Relaxed structures from a DFT study of C on O's site next to N on O's site in HfZrO4 (Pc); polar orthorhombic phase, Hf and Zr in alternate (001) planes, at a 4-fold site of O

They can include metastable forms, forms that only their symmetry keeps from distorting, and reference structures, such as a clean host or a free molecule. Many lattices were held, and may come from another functional. Learned potentials proposed many of the starting structures, and made any amorphous part.

A supercell with the defect (1 C, 16 Hf, 1 N, 62 O and 16 Zr atoms, charge +1), relaxed in r2SCAN:
96
Lattice="10.5309 0 -0.0159 -0.0154 5.0511 10.1562 5.2654 -10.1022 -0.008" pbc="T T T"
Hf 10.736 -8.957 0.021
Hf 5.446 -8.929 0.024
Hf 13.363 -6.221 -0.004
Hf 5.405 -3.861 0.017
Hf 10.799 -3.793 0.008
Hf 8.093 -1.159 0.03
Hf 2.828 -1.124 0.002
O 9.299 -4.833 1.061
O 6.675 -5.261 1.23
O 11.958 -5.227 1.257
O 4.054 -4.876 1.276
O 1.439 -0.172 1.279
O 6.707 -0.174 1.269
O 4.065 0.203 1.267
O 9.335 0.197 1.349
O 5.951 -7.943 1.828
O 11.249 -7.948 1.825
O 8.544 -7.18 1.779
O 13.843 -7.236 1.809
O 5.933 -2.905 1.839
O 11.231 -2.873 1.806
O 3.325 -2.169 1.793
O 8.59 -2.157 1.833
Zr 10.353 -6.232 2.45
Zr 5.107 -6.256 2.547
Zr 7.732 -3.884 2.465
Zr 13.029 -3.873 2.532
Zr 5.1 -1.191 2.542
Zr 10.379 -1.193 2.592
Zr 2.472 1.207 2.557
Zr 7.756 1.173 2.613
O 9.131 -4.87 3.712
O 6.501 -5.254 3.794
O 11.76 -5.274 3.77
O 3.868 -4.874 3.822
O 6.474 -0.205 3.81
O 3.841 0.176 3.817
O 1.218 -0.19 3.851
O 9.109 0.173 4.031
O 9.76 -7.259 4.282
O 7.17 -2.889 4.323
O 12.438 -2.87 4.327
O 9.792 -2.223 4.349
O 15.064 -7.269 4.38
O 4.539 -2.202 4.354
O 1.866 2.173 4.406
O 7.162 2.179 4.409
Hf 8.063 -6.214 5.029
Hf 5.431 -3.898 5.048
Hf 10.709 -3.921 5.003
Hf 5.401 1.165 5.035
Hf 13.33 -6.226 5.054
Hf 8.019 -1.286 5.113
Hf 2.81 -1.189 5.083
Hf 10.722 1.154 5.141
O 11.919 -5.278 6.294
O 6.654 -5.24 6.32
O 9.275 -4.847 6.269
O 14.582 -4.818 6.326
O 6.7 -0.15 6.325
O 4.073 0.183 6.341
O 12.024 -0.189 6.353
O 11.252 -3.001 6.798
O 5.992 -2.838 6.824
O 5.795 2.226 6.838
O 3.32 -2.175 6.902
O 8.656 -2.162 6.876
O 11.159 2.137 6.932
O 3.257 2.931 6.876
O 8.517 3.029 6.947
C 9.377 0.32 7.094
Zr 10.321 -6.16 7.591
Zr 15.624 -6.21 7.61
Zr 13.017 -3.919 7.57
Zr 7.718 -3.849 7.58
Zr 5.101 -1.182 7.617
Zr 2.509 1.206 7.62
Zr 7.518 1.376 7.608
Zr 10.636 -1.383 7.786
N 9.144 0.155 8.376
O 6.487 -5.213 8.891
O 11.769 -5.231 8.881
O 9.126 -4.807 8.872
O 14.393 -4.837 8.93
O 6.443 -0.151 8.895
O 11.814 -0.125 8.938
O 3.853 0.204 8.906
O 12.34 -2.759 9.3
O 7.137 -2.831 9.407
O 1.929 2.249 9.441
O 4.533 2.896 9.426
O 9.791 2.862 9.44
O 4.522 -2.193 9.455
O 7.147 2.21 9.538
O 9.791 -2.192 9.553
Hf 8.036 -1.148 10.07

A supercell with the defect (1 C, 16 Hf, 1 N, 62 O and 16 Zr atoms, charge +1), relaxed in HSE06:
96
Lattice="10.5309 0 -0.0159 -0.0154 5.0511 10.1562 5.2654 -10.1022 -0.008" pbc="T T T"
Hf 10.736 -8.953 0.027
Hf 5.443 -8.925 0.03
Hf 13.361 -6.222 0.006
Hf 5.406 -3.858 0.024
Hf 10.811 -3.776 0.036
Hf 8.092 -1.169 0.039
Hf 2.83 -1.128 0.01
O 9.321 -4.853 1.062
O 6.694 -5.246 1.238
O 11.979 -5.21 1.272
O 4.07 -4.888 1.285
O 1.455 -0.155 1.283
O 6.723 -0.162 1.272
O 4.081 0.189 1.272
O 9.348 0.186 1.359
O 5.965 -7.926 1.815
O 11.263 -7.929 1.805
O 13.857 -7.251 1.797
O 8.56 -7.196 1.766
O 5.95 -2.886 1.822
O 11.253 -2.85 1.805
O 3.341 -2.185 1.78
O 8.608 -2.176 1.816
Zr 10.355 -6.236 2.463
Zr 7.729 -3.88 2.477
Zr 5.106 -6.261 2.558
Zr 13.037 -3.869 2.551
Zr 5.098 -1.195 2.55
Zr 10.378 -1.19 2.605
Zr 2.472 1.211 2.563
Zr 7.755 1.175 2.616
O 9.116 -4.883 3.712
O 11.745 -5.258 3.778
O 6.487 -5.244 3.799
O 3.856 -4.886 3.831
O 6.46 -0.19 3.805
O 3.83 0.167 3.82
O 1.206 -0.178 3.852
O 9.099 0.162 4.033
O 9.753 -7.269 4.266
O 7.156 -2.878 4.306
O 12.432 -2.857 4.318
O 4.529 -2.214 4.337
O 9.782 -2.234 4.33
O 12.418 -7.913 4.378
O 15.055 -7.279 4.363
O 1.858 2.185 4.388
Hf 8.063 -6.216 5.037
Hf 10.709 -3.912 5.018
Hf 5.401 1.168 5.042
Hf 13.325 -6.232 5.065
Hf 5.428 -3.894 5.061
Hf 8.012 -1.294 5.115
Hf 2.811 -1.191 5.095
Hf 10.726 1.165 5.142
O 11.932 -5.263 6.305
O 6.667 -5.226 6.327
O 9.289 -4.861 6.275
O 14.592 -4.827 6.339
O 6.708 -0.141 6.324
O 4.084 0.175 6.349
O 12.033 -0.174 6.358
O 11.268 -2.979 6.791
O 6.003 -2.821 6.813
O 5.819 2.241 6.824
O 3.334 -2.187 6.889
O 8.663 -2.185 6.851
O 11.174 2.157 6.915
O 3.273 2.912 6.86
O 8.529 3.014 6.931
C 9.37 0.309 7.095
Zr 10.318 -6.167 7.599
Zr 15.62 -6.214 7.619
Zr 13.015 -3.915 7.579
Zr 7.715 -3.845 7.589
Zr 5.097 -1.183 7.627
Zr 2.504 1.212 7.63
Zr 7.522 1.371 7.61
Zr 10.631 -1.379 7.795
N 9.115 0.117 8.361
O 6.47 -5.202 8.894
O 11.754 -5.216 8.881
O 14.378 -4.851 8.936
O 9.11 -4.824 8.871
O 6.428 -0.141 8.898
O 11.794 -0.113 8.947
O 3.836 0.193 8.911
O 12.332 -2.743 9.285
O 7.127 -2.821 9.391
O 4.511 -2.203 9.44
O 1.923 2.262 9.427
O 9.785 2.846 9.427
O 4.526 2.883 9.409
O 9.778 -2.212 9.53
O 7.139 2.222 9.516
Hf 8.039 -1.158 10.084

A supercell with the defect (1 C, 16 Hf, 1 N, 62 O and 16 Zr atoms, charge +1), relaxed in PBEsol:
96
Lattice="10.5309 0 -0.0159 -0.0154 5.0511 10.1562 5.2654 -10.1022 -0.008" pbc="T T T"
Hf 10.737 -8.959 0.022
Hf 5.449 -8.926 0.024
Hf 13.363 -6.221 -0.005
Hf 5.405 -3.861 0.016
Hf 10.802 -3.786 0.012
Hf 8.095 -1.159 0.028
Hf 2.829 -1.123 0.003
O 9.301 -4.834 1.07
O 6.678 -5.261 1.234
O 11.959 -5.225 1.265
O 4.056 -4.878 1.283
O 1.441 -0.169 1.289
O 6.709 -0.173 1.277
O 4.066 0.202 1.277
O 9.336 0.197 1.354
O 5.956 -7.939 1.826
O 11.256 -7.943 1.82
O 8.548 -7.184 1.772
O 13.848 -7.241 1.804
O 5.939 -2.902 1.836
O 11.239 -2.866 1.805
O 3.331 -2.174 1.79
O 8.597 -2.163 1.826
Zr 10.348 -6.231 2.446
Zr 5.106 -6.255 2.547
Zr 7.731 -3.887 2.462
Zr 13.029 -3.876 2.532
Zr 5.099 -1.191 2.543
Zr 10.375 -1.19 2.593
Zr 2.47 1.209 2.559
Zr 7.754 1.171 2.612
O 9.129 -4.872 3.714
O 6.5 -5.253 3.796
O 11.759 -5.278 3.772
O 3.868 -4.874 3.825
O 6.471 -0.205 3.814
O 3.838 0.174 3.821
O 1.214 -0.193 3.858
O 9.104 0.169 4.028
O 9.758 -7.26 4.271
O 7.172 -2.89 4.316
O 12.44 -2.875 4.323
O 4.539 -2.2 4.349
O 9.792 -2.223 4.343
O 15.064 -7.27 4.374
O 1.864 2.169 4.406
O 7.162 2.175 4.404
Hf 8.063 -6.217 5.028
Hf 5.433 -3.897 5.046
Hf 10.709 -3.924 5
Hf 5.401 1.163 5.032
Hf 13.331 -6.228 5.052
Hf 8.022 -1.288 5.117
Hf 2.809 -1.191 5.083
Hf 10.714 1.147 5.147
O 11.918 -5.278 6.302
O 6.652 -5.242 6.328
O 9.274 -4.848 6.277
O 14.582 -4.819 6.332
O 6.7 -0.147 6.333
O 4.073 0.182 6.349
O 12.027 -0.191 6.365
O 11.256 -2.996 6.79
O 6 -2.833 6.819
O 5.797 2.232 6.831
O 3.328 -2.18 6.898
O 8.663 -2.165 6.879
O 11.153 2.132 6.939
O 3.259 2.926 6.874
O 8.52 3.026 6.945
C 9.381 0.323 7.09
Zr 10.318 -6.159 7.592
Zr 15.619 -6.205 7.609
Zr 7.716 -3.851 7.58
Zr 13.013 -3.92 7.567
Zr 5.099 -1.181 7.615
Zr 2.504 1.204 7.62
Zr 7.512 1.377 7.605
Zr 10.638 -1.388 7.791
N 9.136 0.145 8.373
O 6.486 -5.212 8.895
O 11.769 -5.23 8.885
O 9.125 -4.805 8.877
O 14.392 -4.835 8.931
O 6.437 -0.149 8.895
O 11.807 -0.121 8.944
O 3.847 0.204 8.91
O 12.335 -2.753 9.285
O 7.138 -2.829 9.401
O 4.521 -2.191 9.448
O 1.932 2.249 9.437
O 4.535 2.9 9.42
O 9.79 2.863 9.432
O 7.148 2.208 9.531
O 9.793 -2.192 9.553
Hf 8.042 -1.14 10.06

A supercell with the defect (1 C, 16 Hf, 1 N, 62 O and 16 Zr atoms, charge +1), relaxed in RPBE:
96
Lattice="10.5309 0 -0.0159 -0.0154 5.0511 10.1562 5.2654 -10.1022 -0.008" pbc="T T T"
Hf 10.735 -8.955 0.011
Hf 5.448 -8.931 0.016
Hf 13.365 -6.226 -0.015
Hf 5.404 -3.863 0.01
Hf 8.094 -1.157 0.022
O 9.277 -4.818 1.062
O 6.657 -5.278 1.227
O 11.937 -5.246 1.244
O 4.036 -4.866 1.271
O 1.421 -0.19 1.28
O 6.689 -0.188 1.268
O 4.046 0.216 1.266
O 9.32 0.207 1.343
O 5.938 -7.958 1.849
O 8.532 -7.172 1.795
O 13.831 -7.227 1.828
O 11.211 -2.891 1.815
O 3.311 -2.159 1.815
O 11.236 -7.964 1.851
O 5.919 -2.919 1.862
O 8.576 -2.143 1.857
Zr 10.346 -6.233 2.436
Zr 5.103 -6.253 2.537
Zr 7.729 -3.888 2.453
Zr 13.018 -3.882 2.513
Zr 5.096 -1.185 2.532
Zr 2.466 1.202 2.548
Zr 10.376 -1.194 2.579
Zr 7.752 1.166 2.604
O 9.141 -4.854 3.702
O 6.511 -5.266 3.783
O 11.77 -5.294 3.756
O 3.877 -4.858 3.808
O 1.224 -0.206 3.843
O 6.485 -0.223 3.807
O 3.848 0.189 3.807
O 9.112 0.187 4.019
O 9.777 -7.238 4.296
O 7.197 -2.907 4.343
O 12.456 -2.896 4.337
O 15.084 -7.248 4.395
O 4.56 -2.177 4.374
O 9.818 -2.196 4.374
O 1.884 2.15 4.424
O 7.18 2.157 4.428
Hf 8.061 -6.215 5.02
Hf 13.333 -6.224 5.041
Hf 5.434 -3.896 5.036
Hf 10.709 -3.927 4.989
Hf 5.402 1.165 5.025
Hf 8.027 -1.277 5.114
Hf 2.808 -1.192 5.071
Hf 10.713 1.145 5.138
O 6.638 -5.253 6.318
O 11.903 -5.294 6.288
O 9.257 -4.831 6.266
O 14.57 -4.808 6.319
O 6.687 -0.156 6.329
O 4.054 0.194 6.335
O 12.004 -0.208 6.352
O 11.236 -3.021 6.817
O 5.983 -2.848 6.845
O 3.307 -2.166 6.922
O 8.648 -2.14 6.907
O 5.773 2.215 6.859
O 3.239 2.947 6.901
O 11.142 2.119 6.954
O 8.509 3.039 6.965
C 9.373 0.337 7.077
Zr 10.315 -6.152 7.583
Zr 15.622 -6.203 7.598
Zr 7.716 -3.852 7.571
Zr 13.013 -3.926 7.563
Zr 5.097 -1.176 7.603
Zr 2.508 1.202 7.608
Zr 7.512 1.381 7.603
Zr 10.627 -1.372 7.754
N 9.164 0.195 8.377
O 11.78 -5.253 8.873
O 6.5 -5.228 8.881
O 9.137 -4.787 8.866
O 14.405 -4.822 8.918
O 6.457 -0.165 8.883
O 11.828 -0.145 8.921
O 3.864 0.218 8.895
O 12.37 -2.797 9.329
O 7.161 -2.855 9.427
O 4.554 2.919 9.444
O 4.546 -2.172 9.466
O 1.948 2.221 9.457
O 9.808 2.883 9.451
O 9.819 -2.157 9.566
O 7.172 2.181 9.559
Hf 8.037 -1.144 10.056
Hf 10.771 1.241 10.137
Hf 2.811 3.925 10.15
